Relaxed crystal structures

In3PS3 (P3m1), relaxed in r2SCAN+rVV10:
{"group": "P3m1", "cell": {"a": 3.984, "c": 12.424}, "sites": [["S", "1a", 0, 0, 0], ["In", "1b", "1/3", "2/3", 0.0967], ["S", "1c", "2/3", "1/3", 0.2187], ["In", "1c", "2/3", "1/3", 0.4141], ["P", "1a", 0, 0, 0.4927], ["In", "1a", 0, 0, 0.6942], ["S", "1b", "1/3", "2/3", 0.7749]]}
